Relaxed structures from a DFT study of the reaction O-H* + Hf(MeCp)2Me(OMe) → O-Hf(MeCp)Me(OMe)* + MeCpH (first ligand exchange) on hydroxylated monoclinic HfO2(-111), with 2.3 terminal OH and 2.3 bridging OH per nm²

They can include metastable forms and reference structures, such as a clean host or a free molecule. Learned potentials proposed many of the starting structures, and made any amorphous part.

A slab (C14H32Hf37O79), relaxed in r2SCAN+rVV10 with the first 45 atoms held:
162
Lattice="11.8704 0 0 -4.9449 11.0328 0 0 0 30" pbc="T T F"
H 5.751 0.775 6.004
H 0.148 4.439 6
H 6.411 8.122 6.001
O 6.536 0.742 6.556
O 0.933 4.409 6.553
O 7.196 8.091 6.554
H 7.313 2.317 6.789
H 1.708 5.995 6.787
H -3.897 9.674 6.787
O 7.827 3.063 7.194
O 2.221 6.74 7.193
O -3.384 10.418 7.194
O 10.59 0.437 7.717
O 4.985 4.115 7.717
O -0.62 7.793 7.717
O 4.18 0.523 7.891
O -1.425 4.201 7.891
O 4.84 7.878 7.891
O 1.743 1.992 8.309
Hf 9.5 2.307 8.263
O 8.008 5.67 8.308
Hf 3.895 5.984 8.263
O 2.403 9.348 8.307
Hf -1.71 9.662 8.263
Hf 6.26 0.164 8.485
O 8.253 0.694 8.528
Hf 3.756 2.563 8.468
Hf 0.655 3.841 8.484
O 2.648 4.372 8.528
Hf -1.849 6.241 8.467
Hf 6.92 7.519 8.484
O -2.957 8.05 8.527
Hf 4.416 9.918 8.467
Hf 0.508 0.409 8.787
Hf 6.774 4.087 8.787
Hf 1.168 7.764 8.787
O 5.817 2.115 9.188
O 0.213 5.793 9.187
O 6.478 9.47 9.187
O -0.555 2.245 9.378
O 5.71 5.923 9.378
O 0.105 9.6 9.378
O 8.502 3.201 9.729
O 2.897 6.879 9.728
O -2.708 10.556 9.728
O 3.696 2.758 10.432
O -1.91 6.444 10.432
O 4.364 10.127 10.43
O 6.602 0.144 10.796
O 1.013 3.814 10.784
O 7.28 7.51 10.792
O 0.21 0.295 10.943
O 6.471 3.982 10.935
O 0.862 7.664 10.942
Hf 5.49 1.977 11.293
Hf -0.111 5.653 11.29
Hf 6.153 9.332 11.292
Hf -0.263 2.273 11.542
Hf 5.997 5.962 11.541
O 4.227 0.409 11.647
O -1.38 4.084 11.593
O 4.882 7.769 11.59
Hf 0.38 9.634 11.607
O 9.635 1.672 11.685
Hf 8.516 3.489 11.744
O 4.028 5.368 11.681
Hf 2.899 7.18 11.747
O -1.594 9.028 11.672
Hf -2.687 10.838 11.756
Hf 8.357 0.119 11.973
Hf 2.758 3.814 11.975
Hf -2.844 7.466 11.988
O 2.419 9.166 12.349
O 1.794 1.773 12.364
O 8.038 5.464 12.351
O 7.234 1.953 12.495
O 1.631 5.64 12.478
O -3.972 9.316 12.532
O 4.554 3.018 12.83
O -1.061 6.658 12.839
O 5.186 10.305 12.844
O -0.256 2.577 13.559
O 6.029 6.295 13.573
O 0.309 9.811 13.661
O 8.825 3.501 13.902
O 3.216 7.21 13.906
O -2.329 10.825 14.012
O 8.042 0.001 14.069
O 2.414 3.7 14.053
O -3.152 7.353 14.085
Hf 1.499 1.697 14.481
Hf 7.749 5.349 14.481
Hf 2.12 9.037 14.476
O 0.226 0.133 14.793
O 5.604 1.42 14.779
Hf 7.608 1.928 14.806
Hf 4.503 3.275 14.783
O -0.007 5.043 14.755
Hf 2.003 5.609 14.833
Hf -1.088 6.818 14.815
Hf -3.616 9.309 14.787
Hf 5.152 10.576 14.797
O 6.532 3.776 14.946
O 0.905 7.429 14.948
O 6.307 8.771 14.864
Hf -1.252 3.443 15.031
Hf 4.999 7.16 15.035
Hf -0.572 10.949 15.221
O 4.099 5.263 15.332
O 9.687 1.558 15.414
O 3.269 1.791 15.515
O 3.94 9.009 15.544
O -2.365 5.286 15.555
O -1.695 8.664 15.746
O 1.234 10.095 16.042
O 0.446 2.69 16.101
O 6.679 6.335 16.076
H 0.985 3.416 16.499
H 1.717 10.789 16.547
O 1.834 5.1 16.749
O 7.346 1.419 16.753
H 7.075 6.571 16.925
O -3.776 9.614 16.851
H -1.396 6.398 17.124
H 0.544 8.461 17.118
H 6.044 9.686 17.149
O -1.21 10.749 17.185
H -0.011 0.224 17.293
H 8.131 1.421 17.307
H 1.212 5.484 17.382
C 6.966 10.182 17.493
H 3.8 0.413 17.868
C -0.707 6.736 17.895
C 0.271 7.79 17.918
Hf -1.979 8.875 17.89
H 8.349 6.5 18.185
H 1.342 1.895 18.518
H 7.022 10.028 18.567
H -1.109 3.904 18.709
C 8.303 7.462 18.723
H 7.26 7.801 18.724
C -0.538 5.948 19.067
C 1.004 7.631 19.103
C -1.314 4.722 19.412
H 9.477 4.899 19.392
H 1.801 8.284 19.429
C 1.432 1.625 19.576
H 4.349 1.783 19.736
C 2.48 0.583 19.795
C 3.872 0.817 19.84
C 0.52 6.509 19.794
H 8.535 7.181 19.759
H 0.451 1.284 19.912
C -2.675 10.229 19.962
C -0.419 10.624 20.029
H 1.675 2.543 20.115
C -1.39 9.602 20.111
H 0.65 10.471 20.065
H -3.621 9.768 20.207
H -1.05 4.359 20.406
H -1.21 8.591 20.468
H 0.878 6.146 20.748

A slab (C14H32Hf37O79), relaxed in r2SCAN+rVV10 with the first 45 atoms held:
162
Lattice="11.8704 0 0 -4.9449 11.0328 0 0 0 30" pbc="T T F"
H 5.751 0.775 6.004
H 0.148 4.439 6
H 6.411 8.122 6.001
O 6.536 0.742 6.556
O 0.933 4.409 6.553
O 7.196 8.091 6.554
H 7.313 2.317 6.789
H 1.708 5.995 6.787
H -3.897 9.674 6.787
O 7.827 3.063 7.194
O 2.221 6.74 7.193
O -3.384 10.418 7.194
O 10.59 0.437 7.717
O 4.985 4.115 7.717
O -0.62 7.793 7.717
O 4.18 0.523 7.891
O -1.425 4.201 7.891
O 4.84 7.878 7.891
O 1.743 1.992 8.309
Hf 9.5 2.307 8.263
O 8.008 5.67 8.308
Hf 3.895 5.984 8.263
O 2.403 9.348 8.307
Hf -1.71 9.662 8.263
Hf 6.26 0.164 8.485
O 8.253 0.694 8.528
Hf 3.756 2.563 8.468
Hf 0.655 3.841 8.484
O 2.648 4.372 8.528
Hf -1.849 6.241 8.467
Hf 6.92 7.519 8.484
O -2.957 8.05 8.527
Hf 4.416 9.918 8.467
Hf 0.508 0.409 8.787
Hf 6.774 4.087 8.787
Hf 1.168 7.764 8.787
O 5.817 2.116 9.188
O 0.213 5.793 9.187
O 6.478 9.47 9.187
O -0.556 2.245 9.378
O 5.71 5.923 9.378
O 0.104 9.6 9.378
O 8.502 3.201 9.728
O 2.897 6.879 9.728
O -2.708 10.556 9.728
O 3.703 2.765 10.435
O -1.907 6.447 10.433
O 4.36 10.13 10.442
O 6.622 0.149 10.797
O 1.008 3.826 10.781
O 7.269 7.509 10.789
O 0.204 0.298 10.942
O 6.472 3.974 10.941
O 0.865 7.655 10.938
Hf 5.498 1.974 11.299
Hf -0.116 5.654 11.293
Hf 6.138 9.343 11.315
Hf -0.268 2.277 11.542
Hf 5.998 5.957 11.541
Hf 0.395 9.635 11.542
O 4.226 0.414 11.613
O -1.385 4.093 11.608
O 4.881 7.766 11.62
O 9.629 1.682 11.691
O 4.02 5.357 11.672
O -1.586 9.037 11.673
Hf -2.697 10.847 11.748
Hf 8.51 3.496 11.751
Hf 2.904 7.168 11.75
Hf 8.378 0.11 12.019
Hf 2.757 3.796 11.979
Hf -2.853 7.475 11.981
O 1.776 1.794 12.346
O 8.032 5.479 12.348
O 2.429 9.145 12.361
O 7.243 1.947 12.52
O 1.624 5.622 12.501
O -3.975 9.306 12.513
O 4.554 3.008 12.847
O -1.058 6.684 12.847
O 5.203 10.34 12.89
O -0.26 2.571 13.563
O 5.986 6.213 13.576
O 0.372 9.885 13.572
O 8.792 3.558 13.916
O 3.187 7.174 13.905
O -2.396 10.881 13.913
O 2.433 3.663 14.081
O -3.187 7.341 14.082
O 3.081 11.001 14.125
Hf 1.475 1.683 14.489
Hf 7.734 5.367 14.509
Hf 2.121 9.024 14.501
O 5.591 1.393 14.737
O -0.009 5.082 14.749
Hf 7.593 1.936 14.809
Hf 4.495 3.209 14.809
Hf 1.982 5.601 14.801
Hf -1.114 6.897 14.808
O 6.254 8.748 14.799
Hf -3.626 9.289 14.793
Hf 5.143 10.56 14.91
O 0.25 0.104 14.961
Hf -1.265 3.485 15.018
O 6.505 3.777 15.017
Hf 4.995 7.133 15.034
O 0.899 7.448 15.019
Hf -0.599 10.825 15.031
O 9.659 1.618 15.336
O 4.053 5.244 15.427
O -1.55 8.926 15.409
O 3.258 1.665 15.577
O -2.344 5.358 15.578
O 3.888 8.945 15.56
O 0.426 2.706 16.077
O 6.677 6.389 16.112
O 1.073 10.069 16.099
H 0.941 3.459 16.474
H 7.2 7.139 16.495
H 1.591 10.833 16.475
O 7.307 1.327 16.726
O 1.692 5.001 16.74
O -3.864 8.699 16.746
H 10.578 0.65 17.104
H -3.024 8.627 17.21
H 2.499 4.946 17.26
H 4.458 10.314 17.349
H 8.001 1.276 17.396
H 6.244 10.007 17.43
C 5.44 10.729 17.595
H 9.976 3.066 17.819
H 2.988 8.742 17.939
H 0.685 1.442 18.085
H -0.585 4.221 18.173
C -1.319 3.546 18.621
H 1.966 9.866 18.828
C 2.597 8.98 18.929
H 6.881 2.44 18.976
H 5.451 8.199 18.986
C 0.303 1.556 19.087
H 9.845 4.145 19.196
H 1.953 8.151 19.235
O 8.503 1.28 19.44
C -0.652 2.523 19.487
Hf 10.113 0.248 19.769
C 7.447 2.098 19.847
C 5.035 8.75 19.818
C 3.692 9.199 19.919
C 0.655 0.777 20.215
H -3.581 10.995 20.223
H 7.818 2.977 20.39
H 6.763 1.551 20.509
C -0.89 2.326 20.871
C 5.74 9.158 20.971
C 3.581 9.891 21.147
H 6.781 8.965 21.183
C -0.079 1.258 21.323
H 10.288 2.899 21.473
H 2.687 10.381 21.508
C 4.838 9.879 21.795
H -0.025 0.885 22.333
H 5.059 10.313 22.757

A slab (C14H32Hf37O79), relaxed in r2SCAN+rVV10 with the first 45 atoms held:
162
Lattice="11.8704 0 0 -4.9449 11.0328 0 0 0 30" pbc="T T F"
H 5.751 0.775 6.004
H 0.148 4.439 6
H 6.411 8.122 6.001
O 6.536 0.742 6.556
O 0.933 4.409 6.553
O 7.196 8.091 6.554
H 7.313 2.317 6.789
H 1.708 5.995 6.787
H -3.897 9.674 6.787
O 7.827 3.063 7.194
O 2.221 6.74 7.193
O -3.384 10.418 7.194
O 10.59 0.437 7.717
O 4.985 4.115 7.717
O -0.62 7.793 7.717
O 4.18 0.523 7.891
O -1.425 4.201 7.891
O 4.84 7.878 7.891
O 1.743 1.992 8.309
Hf 9.5 2.307 8.263
O 8.008 5.67 8.308
Hf 3.895 5.984 8.263
O 2.403 9.348 8.307
Hf -1.71 9.662 8.263
Hf 6.26 0.164 8.485
O 8.253 0.694 8.528
Hf 3.756 2.563 8.468
Hf 0.655 3.841 8.484
O 2.648 4.372 8.528
Hf -1.849 6.241 8.467
Hf 6.92 7.519 8.484
O -2.957 8.05 8.527
Hf 4.416 9.918 8.467
Hf 0.508 0.409 8.787
Hf 6.774 4.087 8.787
Hf 1.168 7.764 8.787
O 5.817 2.115 9.188
O 0.213 5.793 9.187
O 6.478 9.47 9.187
O -0.555 2.245 9.378
O 5.71 5.923 9.378
O 0.105 9.6 9.378
O 8.502 3.201 9.729
O 2.897 6.879 9.728
O -2.708 10.556 9.728
O 3.698 2.755 10.428
O -1.908 6.462 10.44
O 4.373 10.137 10.43
O 6.606 0.144 10.796
O 1.009 3.825 10.779
O 7.287 7.513 10.793
O 0.205 0.292 10.946
O 6.477 3.986 10.938
O 0.859 7.66 10.943
Hf 5.493 1.971 11.289
Hf -0.12 5.663 11.294
Hf 6.16 9.33 11.293
Hf -0.263 2.277 11.536
Hf 5.998 5.968 11.534
O 4.226 0.407 11.641
O -1.386 4.091 11.579
O 4.879 7.768 11.563
Hf 0.379 9.634 11.604
O 9.639 1.672 11.703
Hf 8.516 3.496 11.746
O 4.028 5.365 11.683
Hf 2.902 7.18 11.743
O -1.597 9.028 11.674
Hf -2.692 10.834 11.764
Hf 8.362 0.113 11.974
Hf 2.756 3.809 11.961
Hf -2.847 7.475 12.015
O 2.425 9.162 12.337
O 1.787 1.775 12.351
O 8.041 5.48 12.36
O 7.236 1.952 12.492
O 1.624 5.641 12.49
O -3.98 9.308 12.545
O 4.554 3.009 12.818
O -1.06 6.668 12.87
O 5.181 10.264 12.863
O -0.243 2.625 13.542
O 6.034 6.337 13.559
O 0.314 9.798 13.651
O 8.822 3.521 13.898
O 3.219 7.195 13.892
O 2.425 3.699 14.031
O -2.335 10.829 13.993
O -3.135 7.388 14.146
O 3.093 11.029 14.062
Hf 1.482 1.704 14.475
Hf 7.748 5.357 14.486
Hf 2.122 9.033 14.465
O 0.201 0.148 14.772
O 5.601 1.416 14.793
Hf 7.607 1.931 14.779
Hf 4.499 3.26 14.765
O 0.002 5.07 14.794
Hf 2.002 5.608 14.793
Hf -3.595 9.351 14.843
Hf 5.148 10.575 14.811
O 6.52 3.772 14.895
Hf -1.086 6.856 14.851
Hf -1.251 3.459 15.022
Hf 5.008 7.162 15.041
O 0.928 7.431 15.019
O 6.335 8.784 15.025
Hf -0.576 10.92 15.235
O 9.685 1.568 15.363
O 4.062 5.269 15.382
O 3.257 1.778 15.478
O 3.932 8.996 15.535
O -2.348 5.301 15.56
O -1.556 8.762 15.762
O 1.272 10.102 16.021
O 0.425 2.686 16.086
O 6.593 6.215 16.059
H 0.95 3.434 16.483
H 1.765 10.816 16.484
O 7.388 1.434 16.744
O 1.739 4.955 16.712
H 7.078 6.561 16.838
O -3.467 9.916 16.798
H 8.202 1.406 17.256
H 2.518 4.93 17.273
H 8.748 6.562 17.287
H 1.159 8.217 17.321
O -0.959 10.94 17.287
H -4.051 10.48 17.351
H 7.505 7.855 17.648
H 5.144 1.582 17.695
H -0.486 6.138 17.728
H 10.705 1.322 17.834
H 3.379 1.794 17.891
H 4.98 10.758 17.858
C 4.214 1.105 18.026
C 8.428 7.361 17.964
Hf -1.872 9.031 17.969
C 0.503 8.088 18.163
C -0.393 7.014 18.359
C 10.464 0.468 18.468
H 1.362 1.401 18.663
H 1.49 10.739 18.654
H 8.227 6.892 18.927
C 1.104 0.438 19.083
H 4.318 0.878 19.085
C 6.754 10.911 19.075
H 9.751 0.795 19.233
C 0.385 8.981 19.249
C 1.285 10.137 19.539
C -1.072 7.235 19.577
C 6.826 9.648 19.728
C -2.931 10.531 19.684
H 5.996 8.964 19.857
H 2.244 9.766 19.913
H -1.814 6.59 20.017
C -0.606 8.451 20.115
C -3.739 9.432 20.135
H -2.016 10.833 20.183
H 0.871 10.787 20.311
H -3.391 8.59 20.717
H -0.922 8.891 21.05

A slab (C8H24Hf37O79), relaxed in r2SCAN+rVV10 with the first 45 atoms held:
148
Lattice="11.8704 0 0 -4.9449 11.0328 0 0 0 30" pbc="T T F"
H 5.751 0.775 6.004
H 0.148 4.439 6
H 6.411 8.122 6.001
O 6.536 0.742 6.556
O 0.933 4.409 6.553
O 7.196 8.091 6.554
H 7.313 2.317 6.789
H 1.708 5.995 6.787
H -3.897 9.674 6.787
O 7.827 3.063 7.194
O 2.221 6.74 7.193
O -3.384 10.418 7.194
O 10.59 0.437 7.717
O 4.985 4.115 7.717
O -0.62 7.793 7.717
O 4.18 0.523 7.891
O -1.425 4.201 7.891
O 4.84 7.878 7.891
O 1.743 1.992 8.309
Hf 9.5 2.307 8.263
O 8.008 5.67 8.308
Hf 3.895 5.984 8.263
O 2.403 9.348 8.307
Hf -1.71 9.662 8.263
Hf 6.26 0.164 8.485
O 8.253 0.694 8.528
Hf 3.756 2.563 8.468
Hf 0.655 3.841 8.484
O 2.648 4.372 8.528
Hf -1.849 6.241 8.467
Hf 6.92 7.519 8.484
O -2.957 8.05 8.527
Hf 4.416 9.918 8.467
Hf 0.508 0.409 8.787
Hf 6.774 4.087 8.787
Hf 1.168 7.764 8.787
O 5.817 2.115 9.188
O 0.213 5.793 9.187
O 6.478 9.47 9.187
O -0.555 2.245 9.378
O 5.71 5.923 9.378
O 0.105 9.6 9.378
O 8.502 3.201 9.729
O 2.897 6.879 9.728
O -2.708 10.556 9.728
O 3.694 2.752 10.434
O -1.907 6.442 10.435
O 4.359 10.12 10.432
O 6.605 0.147 10.792
O 1.008 3.818 10.787
O 7.276 7.502 10.791
O 0.208 0.299 10.937
O 6.471 3.978 10.936
O 0.864 7.658 10.943
Hf 5.492 1.974 11.293
Hf -0.113 5.655 11.296
Hf 6.15 9.333 11.294
Hf -0.267 2.271 11.543
Hf 5.996 5.954 11.542
O 4.229 0.41 11.644
O -1.379 4.089 11.618
O 4.886 7.769 11.618
Hf 0.388 9.633 11.594
O 9.624 1.684 11.667
Hf 8.512 3.493 11.748
O 4.016 5.36 11.663
Hf 2.902 7.176 11.745
O -1.587 9.029 11.677
Hf -2.687 10.843 11.758
Hf 8.358 0.124 11.977
Hf 2.756 3.799 11.975
Hf -2.843 7.466 11.986
O 2.433 9.158 12.347
O 1.776 1.777 12.367
O 8.039 5.47 12.357
O 7.23 1.952 12.503
O 1.628 5.633 12.496
O -3.968 9.31 12.501
O 4.559 3.015 12.837
O 5.211 10.377 12.832
O -1.05 6.672 12.853
O -0.278 2.53 13.572
O 5.978 6.191 13.573
O 0.343 9.834 13.634
O 8.799 3.507 13.913
O 3.2 7.19 13.908
O -2.385 10.851 13.985
O 2.419 3.68 14.055
O -3.162 7.337 14.087
O 3.092 11.022 14.072
Hf 1.472 1.675 14.509
Hf 7.732 5.35 14.498
Hf 2.116 9.032 14.489
O 6.237 8.737 14.664
O 5.594 1.408 14.792
Hf 7.591 1.926 14.809
Hf 4.494 3.245 14.792
O -0.007 5.055 14.762
Hf 1.99 5.601 14.797
Hf -1.1 6.851 14.827
Hf -3.666 9.272 14.776
Hf 5.14 10.563 14.796
O 0.227 0.087 14.997
Hf -1.264 3.444 15.032
O 6.516 3.778 15.01
Hf 4.996 7.148 15.024
O 0.91 7.428 15.019
Hf -0.6 10.882 15.186
O 9.666 1.562 15.406
O 4.055 5.255 15.415
O 3.252 1.756 15.532
O -1.548 8.86 15.539
O -2.352 5.305 15.555
O 3.938 9.007 15.562
O 0.418 2.7 16.098
O 6.686 6.404 16.092
O 1.223 10.073 16.053
H 0.935 3.446 16.5
H 7.198 7.16 16.476
H 1.721 10.792 16.509
O 1.707 5.007 16.732
O -3.853 8.691 16.694
O 7.353 1.39 16.763
H -0.338 6.226 17.221
O -1.121 10.703 17.248
H 8.169 1.364 17.271
H 2.501 4.968 17.272
H 1.552 8.131 17.697
Hf -2.198 8.957 17.683
H 5.126 1.183 17.806
H 8.953 5.906 18.017
C -0.876 6.808 17.964
C 4.208 0.704 18.158
H 3.407 1.441 18.238
H 1.253 0.138 18.493
C -2.185 6.562 18.464
C 1.2 8.172 18.726
C -0.225 7.736 18.826
H 4.396 0.273 19.143
H 1.338 9.193 19.086
C -3.318 10.319 19.078
H 1.834 7.518 19.332
H -4.202 9.791 19.457
C -2.361 7.371 19.602
C -1.155 8.092 19.823
H -2.793 10.725 19.948
H -3.262 7.454 20.19
H -0.986 8.803 20.618

A slab (C8H24Hf37O79), relaxed in r2SCAN+rVV10 with the first 45 atoms held:
148
Lattice="11.8704 0 0 -4.9449 11.0328 0 0 0 30" pbc="T T F"
H 5.751 0.775 6.004
H 0.148 4.439 6
H 6.411 8.122 6.001
O 6.536 0.742 6.556
O 0.933 4.409 6.553
O 7.196 8.091 6.554
H 7.313 2.317 6.789
H 1.708 5.995 6.787
H -3.897 9.674 6.787
O 7.827 3.063 7.194
O 2.221 6.74 7.193
O -3.384 10.418 7.194
O 10.59 0.437 7.717
O 4.985 4.115 7.717
O -0.62 7.793 7.717
O 4.18 0.523 7.891
O -1.425 4.201 7.891
O 4.84 7.878 7.891
O 1.743 1.992 8.309
Hf 9.5 2.307 8.263
O 8.008 5.67 8.308
Hf 3.895 5.984 8.263
O 2.403 9.348 8.307
Hf -1.71 9.662 8.263
Hf 6.26 0.164 8.485
O 8.253 0.694 8.528
Hf 3.756 2.563 8.468
Hf 0.655 3.841 8.484
O 2.648 4.372 8.528
Hf -1.849 6.241 8.467
Hf 6.92 7.519 8.484
O -2.957 8.05 8.527
Hf 4.416 9.918 8.467
Hf 0.508 0.409 8.787
Hf 6.774 4.087 8.787
Hf 1.168 7.764 8.787
O 5.817 2.115 9.188
O 0.213 5.793 9.187
O 6.478 9.47 9.187
O -0.555 2.245 9.378
O 5.71 5.923 9.378
O 0.105 9.6 9.378
O 8.502 3.201 9.729
O 2.897 6.879 9.728
O -2.708 10.556 9.728
O 3.694 2.752 10.434
O -1.907 6.442 10.435
O 4.359 10.12 10.432
O 6.606 0.147 10.791
O 1.008 3.818 10.787
O 7.276 7.502 10.791
O 0.208 0.299 10.937
O 6.471 3.978 10.936
O 0.864 7.658 10.943
Hf 5.492 1.973 11.293
Hf -0.113 5.655 11.296
Hf 6.151 9.333 11.294
Hf -0.267 2.271 11.543
Hf 5.996 5.955 11.542
O 4.229 0.41 11.644
O -1.379 4.089 11.618
O 4.886 7.769 11.618
Hf 0.388 9.633 11.595
O 9.624 1.684 11.667
Hf 8.512 3.493 11.748
O 4.017 5.36 11.664
Hf 2.902 7.176 11.745
O -1.586 9.03 11.678
Hf -2.687 10.844 11.759
Hf 8.358 0.123 11.977
Hf 2.756 3.799 11.975
Hf -2.842 7.466 11.986
O 2.432 9.158 12.348
O 1.777 1.777 12.367
O 8.038 5.47 12.357
O 7.23 1.951 12.503
O 1.628 5.633 12.496
O -3.968 9.31 12.501
O 4.559 3.015 12.835
O 5.211 10.376 12.832
O -1.05 6.671 12.854
O -0.277 2.531 13.571
O 5.978 6.191 13.573
O 0.343 9.836 13.636
O 8.798 3.506 13.912
O 3.2 7.191 13.908
O -2.384 10.852 13.986
O 2.419 3.68 14.055
O -3.161 7.337 14.087
O 3.092 11.022 14.072
Hf 1.473 1.675 14.509
Hf 7.732 5.349 14.498
Hf 2.116 9.033 14.49
O 6.239 8.738 14.667
O 5.593 1.407 14.793
Hf 7.591 1.925 14.808
Hf 4.495 3.245 14.79
O -0.007 5.056 14.763
Hf 1.99 5.601 14.798
Hf -1.1 6.851 14.828
Hf -3.665 9.273 14.776
Hf 5.14 10.563 14.796
O 0.227 0.088 14.996
Hf -1.264 3.444 15.03
O 6.516 3.778 15.011
Hf 4.996 7.148 15.024
O 0.91 7.43 15.02
Hf -0.599 10.88 15.191
O 9.667 1.562 15.404
O 4.056 5.255 15.415
O 3.253 1.757 15.531
O -1.545 8.862 15.539
O -2.353 5.303 15.553
O 3.938 9.007 15.562
O 0.417 2.7 16.097
O 6.686 6.404 16.092
O 1.225 10.076 16.057
H 0.935 3.444 16.5
H 7.199 7.158 16.476
H 1.726 10.805 16.498
O 1.709 5.005 16.732
O -3.845 8.691 16.694
O 7.358 1.376 16.758
H -0.361 6.186 17.197
H 8.178 1.349 17.259
H 2.504 4.963 17.27
O -1.117 10.7 17.263
H 1.536 8.191 17.659
Hf -2.189 8.943 17.686
H 4.328 1.614 17.752
C -0.885 6.78 17.94
H 8.933 5.906 18.015
C 4.335 0.618 18.2
H 5.363 0.36 18.462
C -2.192 6.55 18.456
H 1.306 0.137 18.585
C 1.224 8.095 18.698
C -0.209 7.691 18.803
H 3.708 0.628 19.09
C -3.331 10.257 19.114
H 1.857 7.34 19.175
H 1.41 9.047 19.198
H -4.253 9.73 19.386
C -2.343 7.354 19.599
C -1.122 8.055 19.811
H -2.858 10.562 20.053
H -3.235 7.449 20.199
H -0.931 8.761 20.606

A slab (C8H24Hf37O79), relaxed in r2SCAN+rVV10 with the first 45 atoms held:
148
Lattice="11.8704 0 0 -4.9449 11.0328 0 0 0 30" pbc="T T F"
H 5.751 0.775 6.004
H 0.148 4.439 6
H 6.411 8.122 6.001
O 6.536 0.742 6.556
O 0.933 4.409 6.553
O 7.196 8.091 6.554
H 7.313 2.317 6.789
H 1.708 5.995 6.787
H -3.897 9.674 6.787
O 7.827 3.063 7.194
O 2.221 6.74 7.193
O -3.384 10.418 7.194
O 10.59 0.437 7.717
O 4.985 4.115 7.717
O -0.62 7.793 7.717
O 4.18 0.523 7.891
O -1.425 4.201 7.891
O 4.84 7.878 7.891
O 1.743 1.992 8.309
Hf 9.5 2.307 8.263
O 8.008 5.67 8.308
Hf 3.895 5.984 8.263
O 2.403 9.348 8.307
Hf -1.71 9.662 8.263
Hf 6.26 0.164 8.485
O 8.253 0.694 8.528
Hf 3.756 2.563 8.468
Hf 0.655 3.841 8.484
O 2.648 4.372 8.528
Hf -1.849 6.241 8.467
Hf 6.92 7.519 8.484
O -2.957 8.05 8.527
Hf 4.416 9.918 8.467
Hf 0.508 0.409 8.787
Hf 6.774 4.087 8.787
Hf 1.168 7.764 8.787
O 5.817 2.115 9.188
O 0.213 5.793 9.187
O 6.478 9.47 9.187
O -0.555 2.245 9.378
O 5.71 5.923 9.378
O 0.105 9.6 9.378
O 8.502 3.201 9.729
O 2.897 6.879 9.728
O -2.708 10.556 9.728
O 3.695 2.754 10.431
O -1.907 6.448 10.438
O 4.36 10.118 10.432
O 6.607 0.146 10.789
O 1.005 3.823 10.788
O 7.281 7.503 10.797
O 0.208 0.296 10.938
O 6.473 3.979 10.936
O 0.864 7.66 10.945
Hf 5.493 1.974 11.29
Hf -0.123 5.663 11.311
Hf 6.154 9.331 11.293
Hf -0.268 2.274 11.539
Hf 6 5.958 11.541
O 4.227 0.412 11.633
O -1.383 4.086 11.614
O 4.886 7.771 11.614
Hf 0.388 9.634 11.593
O 9.623 1.68 11.666
Hf 8.511 3.49 11.749
O 4.019 5.363 11.665
Hf 2.903 7.18 11.744
O -1.584 9.031 11.689
Hf -2.686 10.846 11.753
Hf 8.358 0.121 11.977
Hf 2.756 3.803 11.966
Hf -2.827 7.457 12.006
O 1.775 1.782 12.357
O 8.039 5.467 12.363
O 2.429 9.16 12.353
O 7.227 1.947 12.503
O 1.632 5.637 12.495
O -3.966 9.308 12.509
O 4.559 3.015 12.831
O 5.211 10.37 12.835
O -1.06 6.656 12.877
O -0.281 2.528 13.569
O 5.984 6.205 13.571
O 0.352 9.868 13.633
O 8.797 3.492 13.905
O 3.207 7.199 13.904
O 2.418 3.682 14.044
O -2.385 10.87 13.971
O -3.16 7.334 14.116
O 3.093 11.025 14.077
Hf 1.47 1.687 14.497
Hf 7.733 5.344 14.498
Hf 2.11 9.034 14.498
O 6.243 8.747 14.691
O 5.596 1.416 14.797
Hf 7.592 1.926 14.807
Hf 4.494 3.253 14.783
O -0.007 5.047 14.766
Hf 1.986 5.605 14.777
Hf -3.66 9.293 14.752
Hf 5.138 10.566 14.797
Hf -1.114 6.84 14.905
O 0.229 0.097 14.997
Hf -1.267 3.443 15.034
O 6.513 3.781 15.007
Hf 4.996 7.153 15.019
O 0.912 7.431 14.981
Hf -0.604 10.897 15.172
O 9.666 1.56 15.421
O 4.06 5.26 15.403
O 3.251 1.764 15.523
O -1.537 8.898 15.511
O 9.501 5.263 15.556
O 3.935 9.013 15.566
O 0.42 2.698 16.1
O 6.678 6.402 16.1
O 1.194 10.063 16.079
H 0.943 3.454 16.482
H 7.204 7.143 16.479
H 1.705 10.784 16.516
O 1.736 4.975 16.709
O -3.799 8.73 16.68
O 7.348 1.388 16.764
H -0.199 6.306 16.907
H 2.548 4.939 17.221
H 8.17 1.359 17.26
O -1.196 10.707 17.253
H 5.095 1.202 17.65
C -0.874 6.878 17.562
Hf -2.097 8.844 17.601
C 4.185 0.762 18.071
H 3.405 1.524 18.12
H -1.406 6.105 18.121
H -0.117 7.295 18.248
H 6.103 8.896 18.405
H 6.608 10.588 18.417
C 6.585 9.668 19.005
H 4.423 0.409 19.073
H 7.84 7.03 19.405
C -3.91 9.251 19.405
H 2.087 0.154 19.61
C -3.446 7.924 19.577
C -2.823 10.109 19.671
H 5.966 9.847 19.889
C -2.098 7.971 20.002
C -1.701 9.32 20.049
H -1.476 7.121 20.229
H -0.727 9.681 20.345
